Relaxed surfaces of Dy2O3 (R-3m)

Miller indices refer to the conventional cell with roughly a = 3.6 Å, c = 176.1 Å. A slab's termination, or an adsorbate's site, needn't be the most stable one. Unless it was free, the lattice is the bulk crystal's, which may come from another functional.

A (0001) slab (20 Dy and 30 O atoms), relaxed in r2SCAN with the first 40 atoms held:
50
Lattice="3.6395 0 0 -1.8197 3.1519 0 0 0 72.2024" pbc="T T F"
O 0 0 13.514
Dy 0 2.101 14.131
O 1.82 1.051 15.585
Dy 0 0 17.04
O 0 2.101 17.657
O 0 0 19.352
Dy 0 2.101 19.97
O 1.82 1.051 21.424
Dy 0 0 22.878
O 0 2.101 23.496
O 0 0 25.191
Dy 0 2.101 25.808
O 1.82 1.051 27.262
Dy 0 0 28.717
O 0 2.101 29.334
O 0 0 31.029
Dy 0 2.101 31.647
O 1.82 1.051 33.097
Dy 0 0 34.551
O 0 2.101 35.178
O 0 0 37.026
Dy 1.82 1.051 37.636
O 0 2.101 39.107
Dy 0 0 40.558
O 1.82 1.051 41.176
O 0 0 42.871
Dy 1.82 1.051 43.488
O 0 2.101 44.942
Dy 0 0 46.396
O 1.82 1.051 47.013
O 0 0 48.708
Dy 1.82 1.051 49.325
O 0 2.101 50.779
Dy 0 0 52.233
O 1.82 1.051 52.85
O 0 0 54.545
Dy 1.82 1.051 55.162
O 0 2.101 56.616
Dy 0 0 58.07
O 1.82 1.051 58.687
O 0 0 7.647
Dy 0 2.101 8.294
O 1.82 1.051 9.758
Dy 0 0 11.204
O 0 2.101 11.822
O 0 0 60.381
Dy 1.82 1.051 60.999
O 0 2.101 62.446
Dy 0 0 63.911
O 1.82 1.051 64.559

A (01-12) slab (80 Dy and 120 O atoms), relaxed in r2SCAN with the first 84 atoms held:
200
Lattice="3.6395 0 0 0 58.7479 0 0 0 28.7745" pbc="T T F"
O 0 19.514 11.944
Dy 0 21.825 12.027
O 1.82 50.58 12.004
Dy 1.82 54.103 12.131
O 0 25.347 12.153
Dy 0 27.658 12.235
O 1.82 56.415 12.213
Dy 1.82 1.19 12.339
O 1.82 3.501 12.422
O 0 31.181 12.361
Dy 0 33.491 12.444
Dy 1.82 7.025 12.548
O 1.82 9.336 12.631
O 0 37.014 12.57
Dy 0 39.325 12.653
Dy 1.82 12.856 12.757
O 1.82 15.329 12.845
O 0 42.855 12.779
Dy 0 45.329 12.868
Dy 1.82 18.859 12.972
O 0 48.848 12.994
O 1.82 21.17 13.054
Dy 0 51.159 13.076
Dy 1.82 24.693 13.181
O 0 54.683 13.203
O 1.82 27.004 13.263
Dy 0 56.994 13.285
O 0 1.77 13.411
Dy 1.82 30.526 13.389
Dy 0 4.081 13.494
O 1.82 32.837 13.472
O 0 7.605 13.62
Dy 1.82 36.359 13.598
Dy 0 9.916 13.703
O 1.82 38.67 13.681
O 0 13.444 13.829
Dy 1.82 42.208 13.807
O 0 17.371 13.97
O 1.82 46.744 13.97
O 0 23.203 14.178
O 1.82 52.575 14.178
O 0 29.036 14.387
O 1.82 58.41 14.387
O 1.82 5.497 14.596
O 0 34.869 14.596
O 1.82 11.327 14.805
O 0 40.7 14.805
O 0 44.627 14.945
Dy 1.82 15.863 14.967
O 1.82 19.402 15.094
Dy 0 48.156 15.072
Dy 1.82 21.712 15.176
O 0 50.467 15.154
O 1.82 25.235 15.303
Dy 0 53.991 15.28
Dy 1.82 27.545 15.385
O 0 56.302 15.363
Dy 0 1.077 15.489
O 1.82 31.068 15.511
O 0 3.389 15.572
Dy 1.82 33.379 15.594
Dy 0 6.912 15.698
O 1.82 36.901 15.72
O 0 9.223 15.781
Dy 1.82 39.213 15.803
Dy 0 12.743 15.907
O 1.82 42.743 15.929
O 0 15.216 15.995
Dy 1.82 45.216 16.018
Dy 0 18.746 16.122
O 1.82 48.735 16.144
O 0 21.057 16.204
Dy 1.82 51.047 16.226
Dy 0 24.58 16.33
O 0 26.891 16.413
O 1.82 54.57 16.352
Dy 1.82 56.881 16.435
Dy 0 30.413 16.539
O 1.82 1.657 16.561
Dy 1.82 3.968 16.644
O 0 32.724 16.622
Dy 0 36.247 16.748
O 1.82 7.492 16.77
O 0 38.557 16.831
O 1.82 47.12 8.032
O 0 23.386 8.345
O 1.82 52.868 8.438
O 0 17.172 8.455
Dy 0 48.346 8.605
O 1.82 19.827 8.657
O 0 29.096 8.671
O 0 50.493 8.709
Dy 1.82 22.09 8.868
O 0 57.771 8.872
O 1.82 11.845 9.083
Dy 1.82 16.276 9.054
Dy 1.82 28.135 9.064
Dy 0 53.813 9.054
O 0 3.484 9.228
O 1.82 31.613 9.201
O 1.82 36.09 9.175
Dy 0 1.148 9.326
O 0 44.57 9.289
O 0 9.338 9.449
Dy 1.82 33.842 9.403
Dy 0 7.167 9.482
Dy 0 12.733 9.564
Dy 0 19.21 9.622
O 1.82 41.973 9.559
Dy 1.82 45.725 9.649
O 1.82 26.124 9.676
Dy 1.82 51.058 9.739
Dy 1.82 39.93 9.856
O 1.82 48.837 9.895
O 1.82 55.075 9.937
O 0 21.349 9.966
Dy 0 24.735 9.992
O 0 14.83 10.057
Dy 0 30.848 10.087
Dy 1.82 57.155 10.111
O 1.82 1.722 10.192
O 0 33.31 10.239
Dy 1.82 4.032 10.283
O 0 38.789 10.272
O 1.82 7.647 10.405
Dy 1.82 9.948 10.423
Dy 0 36.457 10.45
Dy 0 42.933 10.531
O 1.82 17.325 10.93
O 1.82 23.379 10.946
O 0 46.822 11.034
O 0 52.802 11.034
O 1.82 28.996 11.099
O 0 5.691 11.245
O 0 58.625 11.355
O 0 11.725 11.512
O 1.82 34.97 11.532
O 1.82 44.523 11.722
O 1.82 40.562 11.865
Dy 1.82 48.294 11.917
Dy 0 16.17 11.979
O 1.82 17.466 16.843
Dy 0 41.893 16.847
Dy 1.82 9.738 16.9
O 1.82 13.522 17.01
O 1.82 23.071 16.972
O 0 46.337 17.209
O 0 52.349 17.182
O 1.82 28.887 17.462
O 0 58.141 17.488
O 0 5.391 17.629
O 0 11.224 17.727
O 1.82 34.815 17.653
O 1.82 40.791 17.837
Dy 0 15.149 18.257
Dy 0 21.808 18.277
O 0 19.214 18.435
Dy 1.82 48.234 18.426
O 1.82 50.555 18.378
Dy 1.82 53.884 18.467
O 1.82 3.377 18.635
O 0 24.118 18.615
Dy 0 27.53 18.634
O 0 30.901 18.567
O 1.82 55.934 18.62
O 0 43.29 18.695
O 0 36.784 18.773
Dy 1.82 1.226 18.851
O 1.82 9.146 18.898
Dy 1.82 18.153 18.881
Dy 0 33.136 18.921
Dy 1.82 6.852 19.014
Dy 1.82 12.315 19.13
O 1.82 16.093 19.193
O 1.82 26.346 19.205
Dy 0 38.841 19.203
Dy 0 45.391 19.175
Dy 0 51.162 19.218
O 0 48.826 19.362
O 0 13.485 19.463
O 1.82 21.987 19.539
Dy 0 57.228 19.512
Dy 1.82 24.269 19.603
Dy 1.82 30.236 19.694
Dy 1.82 41.799 19.747
O 1.82 46.274 19.671
O 0 53.268 19.677
O 0 1.79 19.825
Dy 0 4.032 19.793
Dy 1.82 35.918 19.844
O 1.82 32.397 19.869
O 0 7.492 20.058
O 1.82 38.287 20.149
O 1.82 58.124 20.146
Dy 0 9.617 20.175
O 0 28.93 20.218
O 1.82 5.133 20.432
O 0 34.806 20.396
O 0 40.966 20.359
O 1.82 10.902 20.715

A (10-11) slab (80 Dy and 120 O atoms), relaxed in r2SCAN with the first 88 atoms held:
200
Lattice="3.6395 0 0 -1.8197 58.7197 0 0 0 29.5212" pbc="T T F"
O 1.82 50.886 12.013
Dy 1.82 54.411 11.95
O 1.82 45.043 12.118
Dy 1.82 48.573 12.055
O 1.82 41.114 12.188
O 1.82 35.28 12.293
O 1.82 29.444 12.397
O 1.82 23.608 12.502
O 1.82 17.775 12.606
Dy 1.82 10.315 12.739
O 1.82 13.846 12.676
Dy 1.82 4.478 12.844
O 1.82 8.003 12.781
O 1.82 2.165 12.885
Dy 0 57.36 12.948
O 0 55.047 12.99
O 0 49.21 13.094
Dy 0 51.522 13.053
O 0 43.214 13.201
Dy 0 45.689 13.157
O 0 37.37 13.306
Dy 0 39.683 13.265
O 0 31.534 13.41
Dy 0 33.846 13.369
O 0 25.698 13.515
Dy 0 28.01 13.474
O 0 19.862 13.619
Dy 0 22.174 13.578
Dy 0 16.322 13.683
O 0 11.784 13.764
O 0 5.95 13.868
O 0 0.113 13.973
O 1.82 52.995 14.077
O 1.82 47.161 14.182
O 1.82 39.083 14.326
Dy 1.82 42.623 14.263
O 1.82 33.247 14.431
Dy 1.82 36.772 14.368
O 1.82 27.411 14.535
Dy 1.82 30.935 14.472
O 1.82 21.575 14.639
Dy 1.82 25.099 14.576
O 1.82 15.731 14.744
Dy 1.82 19.263 14.681
Dy 1.82 13.257 14.788
Dy 1.82 7.423 14.893
O 1.82 9.735 14.851
Dy 1.82 1.586 14.997
O 1.82 3.898 14.956
Dy 0 54.468 15.102
O 0 56.78 15.06
Dy 0 48.63 15.206
O 0 50.942 15.165
O 0 41.171 15.34
O 0 45.1 15.269
O 0 35.337 15.444
O 0 29.501 15.548
O 0 23.665 15.653
O 0 13.902 15.828
O 0 17.831 15.757
O 0 8.059 15.932
Dy 0 10.372 15.891
O 0 2.222 16.037
Dy 0 4.534 15.995
O 1.82 55.104 16.141
Dy 1.82 57.416 16.1
O 1.82 49.266 16.246
Dy 1.82 51.579 16.204
Dy 1.82 45.745 16.309
Dy 1.82 39.739 16.416
O 1.82 43.271 16.353
Dy 1.82 33.902 16.52
O 1.82 37.427 16.457
Dy 1.82 28.066 16.625
O 1.82 31.59 16.562
Dy 1.82 22.23 16.729
O 1.82 25.754 16.666
Dy 1.82 16.378 16.834
O 1.82 19.919 16.771
O 1.82 11.84 16.915
O 1.82 6.007 17.02
O 1.82 0.169 17.124
O 0 53.051 17.229
O 0 47.218 17.333
Dy 0 42.68 17.414
Dy 0 36.828 17.519
O 0 39.14 17.478
O 0 33.304 17.582
O 0 0.145 8.116
O 1.82 47.234 8.289
O 1.82 53.05 8.295
O 1.82 5.069 8.367
O 1.82 9.475 8.427
Dy 1.82 1.105 8.65
Dy 1.82 12.995 8.627
O 0 56.432 8.614
Dy 1.82 7.18 8.757
Dy 0 48.542 8.808
O 0 50.676 8.755
Dy 0 54.187 8.847
O 0 13.825 9.222
O 0 2.449 9.507
Dy 0 10.036 9.497
Dy 1.82 57.083 9.528
Dy 0 4.519 9.616
O 0 7.76 9.619
O 0 44.679 9.711
Dy 1.82 51.373 9.744
O 0 23.598 9.802
O 1.82 42.119 9.833
O 0 29.26 9.929
O 1.82 36.298 9.924
Dy 1.82 45.911 9.936
O 0 17.64 10.007
O 1.82 49.097 10.026
O 1.82 54.964 9.961
O 1.82 31.816 10.235
O 1.82 11.733 10.277
O 1.82 20.082 10.335
Dy 1.82 34.035 10.283
Dy 1.82 40.121 10.334
Dy 1.82 22.26 10.392
Dy 1.82 28.347 10.399
O 1.82 0.348 10.723
Dy 1.82 16.74 10.683
O 1.82 5.998 10.865
O 0 39.032 10.936
Dy 0 43.04 10.901
O 1.82 26.398 11.145
O 0 52.979 11.077
Dy 0 31.111 11.187
O 0 33.57 11.17
Dy 0 36.698 11.187
O 0 47.115 11.207
Dy 0 19.469 11.345
Dy 0 24.929 11.426
O 0 21.661 11.537
O 0 9.667 11.598
O 0 15.502 11.628
Dy 0 1.587 11.652
O 0 3.917 11.744
Dy 0 13.399 11.662
Dy 0 7.295 11.844
O 1.82 56.886 11.866
Dy 0 25.091 17.698
O 0 27.406 17.743
Dy 0 30.999 17.655
Dy 0 19.311 17.776
O 0 9.9 17.909
O 0 15.821 17.923
O 0 21.546 17.888
Dy 0 13.243 17.967
Dy 0 1.776 18.198
O 0 3.804 18.212
Dy 0 7.789 18.22
Dy 1.82 54.507 18.259
O 1.82 41.549 18.434
O 1.82 51.373 18.425
O 1.82 23.664 18.461
O 1.82 35.472 18.516
Dy 1.82 48.981 18.482
O 1.82 56.84 18.46
O 1.82 18.035 18.572
O 1.82 29.549 18.652
Dy 1.82 5.184 19.082
Dy 1.82 10.615 19.081
O 1.82 14.21 19.091
O 0 44.139 19.105
Dy 0 57.867 19.087
O 1.82 8.364 19.203
Dy 0 51.911 19.283
Dy 0 46.265 19.368
O 0 49.66 19.416
O 1.82 1.196 19.479
O 0 37.517 19.513
O 0 54.17 19.546
O 0 11.818 19.612
O 0 6.029 19.714
O 0 31.621 19.653
Dy 0 39.601 19.812
O 1.82 47.15 19.85
Dy 0 22.427 19.87
Dy 0 28.165 19.897
Dy 0 33.865 19.864
Dy 0 15.483 20.018
O 0 24.821 20.003
O 0 19.741 20.2
Dy 1.82 42.611 20.301
Dy 1.82 18.621 20.564
O 1.82 27.098 20.599
Dy 1.82 36.705 20.618
Dy 1.82 30.981 20.776
O 1.82 33.173 20.849
O 1.82 39.112 20.791
O 0 41.813 20.922
O 1.82 16.506 20.971
Dy 1.82 24.991 20.976
O 1.82 22.746 21.102
O 0 35.618 21.231
O 0 29.728 21.366

A (10-11) slab (80 Dy and 120 O atoms), relaxed in r2SCAN with the first 88 atoms held:
200
Lattice="3.6395 0 0 -1.8197 58.7197 0 0 0 29.5212" pbc="T T F"
O 1.82 50.886 12.013
Dy 1.82 54.411 11.95
O 1.82 45.043 12.118
Dy 1.82 48.573 12.055
O 1.82 41.114 12.188
O 1.82 35.28 12.293
O 1.82 29.444 12.397
O 1.82 23.608 12.502
O 1.82 17.775 12.606
Dy 1.82 10.315 12.739
O 1.82 13.846 12.676
Dy 1.82 4.478 12.844
O 1.82 8.003 12.781
O 1.82 2.165 12.885
Dy 0 57.36 12.948
O 0 55.047 12.99
O 0 49.21 13.094
Dy 0 51.522 13.053
O 0 43.214 13.201
Dy 0 45.689 13.157
O 0 37.37 13.306
Dy 0 39.683 13.265
O 0 31.534 13.41
Dy 0 33.846 13.369
O 0 25.698 13.515
Dy 0 28.01 13.474
O 0 19.862 13.619
Dy 0 22.174 13.578
Dy 0 16.322 13.683
O 0 11.784 13.764
O 0 5.95 13.868
O 0 0.113 13.973
O 1.82 52.995 14.077
O 1.82 47.161 14.182
O 1.82 39.083 14.326
Dy 1.82 42.623 14.263
O 1.82 33.247 14.431
Dy 1.82 36.772 14.368
O 1.82 27.411 14.535
Dy 1.82 30.935 14.472
O 1.82 21.575 14.639
Dy 1.82 25.099 14.576
O 1.82 15.731 14.744
Dy 1.82 19.263 14.681
Dy 1.82 13.257 14.788
Dy 1.82 7.423 14.893
O 1.82 9.735 14.851
Dy 1.82 1.586 14.997
O 1.82 3.898 14.956
Dy 0 54.468 15.102
O 0 56.78 15.06
Dy 0 48.63 15.206
O 0 50.942 15.165
O 0 41.171 15.34
O 0 45.1 15.269
O 0 35.337 15.444
O 0 29.501 15.548
O 0 23.665 15.653
O 0 13.902 15.828
O 0 17.831 15.757
O 0 8.059 15.932
Dy 0 10.372 15.891
O 0 2.222 16.037
Dy 0 4.534 15.995
O 1.82 55.104 16.141
Dy 1.82 57.416 16.1
O 1.82 49.266 16.246
Dy 1.82 51.579 16.204
Dy 1.82 45.745 16.309
Dy 1.82 39.739 16.416
O 1.82 43.271 16.353
Dy 1.82 33.902 16.52
O 1.82 37.427 16.457
Dy 1.82 28.066 16.625
O 1.82 31.59 16.562
Dy 1.82 22.23 16.729
O 1.82 25.754 16.666
Dy 1.82 16.378 16.834
O 1.82 19.919 16.771
O 1.82 11.84 16.915
O 1.82 6.007 17.02
O 1.82 0.169 17.124
O 0 53.051 17.229
O 0 47.218 17.333
Dy 0 42.68 17.414
Dy 0 36.828 17.519
O 0 39.14 17.478
O 0 33.304 17.582
O 0.001 0.14 8.124
O 1.845 47.177 8.318
O 1.825 53.042 8.293
O 1.819 5.056 8.374
O 1.819 9.449 8.432
Dy 1.82 13.028 8.627
O 0.003 56.423 8.616
Dy 1.821 1.106 8.656
Dy 1.819 7.176 8.756
Dy 0.021 48.513 8.832
O 0.014 50.644 8.762
Dy 0.005 54.185 8.845
O 0 13.854 9.239
O 0.002 2.443 9.513
Dy 0 10.037 9.485
Dy 1.823 57.081 9.53
Dy -0.002 4.518 9.623
O 0 7.746 9.623
Dy 1.833 51.361 9.738
O 0 23.595 9.808
O 0.061 41.282 9.799
O 0.033 44.521 9.774
O 0.002 29.252 9.919
O 1.849 36.243 9.897
Dy 1.878 45.846 9.931
O 0 17.638 10.009
O 1.836 49.08 10.032
O 1.823 54.956 9.96
O 1.825 31.791 10.217
O 1.82 11.739 10.262
O 1.82 20.082 10.336
Dy 1.827 34.032 10.292
Dy 1.89 40.091 10.258
Dy 1.82 22.263 10.397
Dy 1.822 28.356 10.398
O 1.82 0.337 10.727
Dy 1.82 16.736 10.684
O 1.82 5.988 10.875
O 1.82 26.398 11.145
O 0.043 38.878 11.054
Dy 0.384 42.979 11.089
O 0 52.971 11.078
Dy 0.005 31.119 11.176
O 0.006 33.531 11.182
Dy 0.025 36.687 11.182
O 0 47.07 11.182
Dy 0 19.466 11.344
Dy 0.001 24.942 11.423
O 0 21.657 11.539
O 0 9.67 11.593
O 0 15.506 11.636
Dy 0 1.589 11.655
O 0 3.909 11.749
Dy 0 13.401 11.658
Dy 0 7.298 11.842
O 1.82 56.876 11.869
Dy 0 31.001 17.646
Dy 0 25.09 17.694
O 0 27.407 17.75
Dy 0 19.311 17.775
O -0.001 9.901 17.911
O 0 15.816 17.924
O 0 21.546 17.89
Dy -0.004 13.243 17.964
Dy -0.005 1.777 18.198
O 0.002 3.803 18.214
Dy -0.002 7.788 18.218
Dy 1.817 54.508 18.259
O 1.817 41.557 18.433
O 1.818 51.376 18.424
O 1.82 23.664 18.463
O 1.82 35.47 18.54
Dy 1.817 48.978 18.485
O 1.818 56.838 18.46
O 1.818 18.033 18.572
O 1.821 29.552 18.663
Dy 1.818 5.186 19.083
Dy 1.818 10.613 19.08
O 1.82 14.206 19.094
O -0.002 44.139 19.097
Dy -0.002 57.868 19.086
O 1.818 8.363 19.201
Dy -0.001 51.912 19.281
Dy -0.001 46.256 19.379
O -0.003 49.665 19.416
O 1.814 1.194 19.48
O 0.003 37.515 19.519
O -0.003 54.169 19.547
O -0.001 11.816 19.613
O -0.001 6.03 19.714
O 0.002 31.627 19.651
Dy 0.005 39.602 19.809
O 1.818 47.155 19.842
Dy 0.001 22.433 19.87
Dy 0.001 28.168 19.897
Dy 0.002 33.873 19.853
Dy 0.017 15.481 20.018
O 0 24.831 19.999
O 0.001 19.739 20.202
Dy 1.823 42.614 20.305
Dy 1.822 18.62 20.563
O 1.821 27.108 20.611
Dy 1.822 36.711 20.621
Dy 1.821 30.99 20.771
O 1.822 33.181 20.843
O 1.824 39.113 20.788
O 0.004 41.808 20.915
O 1.833 16.505 20.972
Dy 1.82 24.997 20.973
O 1.821 22.753 21.104
O 0.002 35.623 21.244
O 0.001 29.742 21.365

A (10-14) slab (80 Dy and 120 O atoms), relaxed in r2SCAN with the first 74 atoms held:
200
Lattice="3.6395 0 0 0 58.8605 0 0 0 27.9154" pbc="T T F"
O 0 31.346 11.714
Dy 0 1.3 11.758
O 1.82 13.644 11.928
Dy 0 27.83 11.966
Dy 1.82 42.465 11.971
O 0 56.644 12.01
O 0 25.524 12.131
Dy 1.82 10.122 12.18
O 1.82 38.933 12.224
Dy 0 54.337 12.175
O 1.82 7.815 12.345
Dy 0 22.008 12.382
Dy 1.82 36.627 12.389
O 0 50.82 12.427
O 0 19.702 12.547
Dy 1.82 4.298 12.597
O 1.82 33.112 12.641
Dy 0 48.514 12.592
O 1.82 1.991 12.762
Dy 0 16.17 12.8
Dy 1.82 30.805 12.806
O 0 44.992 12.844
Dy 1.82 57.335 13.014
O 0 11.643 13.124
O 1.82 27.29 13.058
O 0 41.072 13.124
Dy 1.82 24.983 13.223
O 1.82 55.028 13.179
Dy 1.82 51.511 13.43
O 0 5.824 13.541
O 1.82 21.467 13.474
O 0 35.252 13.541
Dy 1.82 19.16 13.64
O 1.82 49.205 13.596
Dy 1.82 45.692 13.847
O 1.82 15.637 13.892
O 0 0 13.958
O 0 29.43 13.958
O 1.82 43.224 14.024
Dy 1.82 13.169 14.068
O 1.82 9.656 14.32
Dy 1.82 39.7 14.276
O 0 23.608 14.374
O 1.82 37.393 14.441
O 0 53.037 14.375
Dy 1.82 7.349 14.485
O 1.82 3.832 14.737
Dy 1.82 33.877 14.693
O 0 17.788 14.791
O 0 47.217 14.791
Dy 1.82 1.525 14.902
O 1.82 31.571 14.858
O 0 13.869 15.072
Dy 1.82 28.055 15.109
Dy 0 42.69 15.115
O 1.82 56.869 15.154
Dy 0 10.347 15.324
O 1.82 25.749 15.275
Dy 1.82 54.562 15.319
O 0 39.158 15.368
O 0 8.04 15.489
Dy 1.82 22.233 15.526
Dy 0 36.852 15.533
O 1.82 51.045 15.57
Dy 0 4.523 15.741
O 1.82 19.927 15.691
Dy 1.82 48.739 15.736
O 0 33.337 15.785
O 0 2.216 15.906
Dy 1.82 16.395 15.944
Dy 0 31.03 15.95
O 1.82 45.217 15.988
O 0 27.515 16.201
Dy 0 57.56 16.157
O 1.82 42.113 7.838
Dy 1.82 12.689 7.911
O 1.82 9.03 7.964
O 1.82 35.85 8.055
O 0 28.861 8.173
Dy 1.82 6.91 8.317
Dy 1.82 33.621 8.32
O 1.82 3.265 8.352
Dy 1.82 40.026 8.366
O 0 13.523 8.513
O 0 23.053 8.54
O 1.82 57.634 8.546
O 0 52.694 8.64
Dy 0 43.189 8.732
Dy 1.82 0.918 8.764
Dy 1.82 27.651 8.835
O 1.82 31.533 8.803
O 0 38.931 8.791
O 1.82 25.456 8.886
Dy 0 9.753 8.953
O 0 46.856 8.955
O 0 17.264 9.087
O 0 7.478 9.185
O 1.82 50.298 9.175
Dy 1.82 53.674 9.165
Dy 0 3.894 9.345
O 1.82 19.715 9.296
Dy 1.82 21.963 9.254
O 0 33.833 9.286
Dy 0 36.239 9.275
Dy 1.82 48.081 9.428
O 0 1.606 9.547
O 1.82 11.439 9.602
Dy 0 30.511 9.581
O 1.82 44.508 9.573
Dy 1.82 16.398 9.805
Dy 0 57.131 9.831
Dy 0 24.816 9.948
O 0 55.063 9.887
O 0 27.076 9.976
Dy 0 50.976 10.09
O 1.82 5.665 10.252
Dy 0 19.174 10.289
O 1.82 40.724 10.325
O 0 21.346 10.382
O 0 48.852 10.55
O 1.82 35.105 10.736
Dy 0 45.511 10.693
O 0 15.234 10.811
O 1.82 29.198 10.798
Dy 0 13.147 10.927
O 0 42.985 10.851
O 1.82 58.772 10.922
O 0 9.436 11.071
O 1.82 23.364 11.246
O 0 37.25 11.194
Dy 0 39.485 11.186
O 1.82 52.963 11.265
Dy 0 7.069 11.418
O 0 3.612 11.473
Dy 0 33.708 11.599
O 1.82 17.437 11.737
O 1.82 46.917 11.674
O 1.82 11.979 16.223
Dy 0 25.106 16.239
O 1.82 41.398 16.206
O 0 55.205 16.341
O 1.82 6.062 16.544
Dy 0 51.815 16.453
O 1.82 35.396 16.737
Dy 0 19.405 16.765
O 0 21.614 16.842
O 0 49.455 16.835
Dy 0 45.735 16.971
O 1.82 0.068 17.064
Dy 0 13.158 17.14
O 1.82 23.897 17.131
O 1.82 29.878 17.096
O 0 43.64 17.134
O 0 17.043 17.275
O 0 10.111 17.399
O 1.82 53.171 17.353
O 0 37.474 17.537
O 1.82 14.77 17.646
Dy 0 39.668 17.627
O 0 4.167 17.777
Dy 0 7.756 17.813
Dy 0 34.119 17.875
Dy 1.82 42.465 18.109
Dy 0 2.051 18.243
O 1.82 32.792 18.325
O 1.82 47.478 18.263
O 1.82 19.794 18.41
O 0 25.564 18.389
O 0 56.845 18.422
Dy 0 27.867 18.476
Dy 0 54.774 18.499
Dy 1.82 10.707 18.564
O 1.82 39.101 18.642
O 1.82 8.59 18.713
Dy 1.82 36.886 18.696
O 0 51.495 18.699
Dy 1.82 4.972 18.821
O 0 41.57 18.823
O 0 12.167 19.017
Dy 0 15.863 19.004
Dy 0 49.237 18.958
O 1.82 2.747 19.136
Dy 0 21.67 19.086
Dy 1.82 24.851 19.108
Dy 1.82 30.79 19.079
Dy 1.82 58.218 19.165
O 0 6.182 19.317
O 1.82 27.22 19.377
O 0 35.653 19.365
O 0 45.444 19.439
Dy 1.82 52.15 19.506
O 0 29.887 19.58
O 0 0.337 19.695
O 1.82 22.702 19.766
O 1.82 54.29 19.769
O 1.82 16.754 19.91
Dy 1.82 46.312 19.979
O 1.82 49.864 19.981
Dy 1.82 18.951 20.314
O 0 19.969 20.671
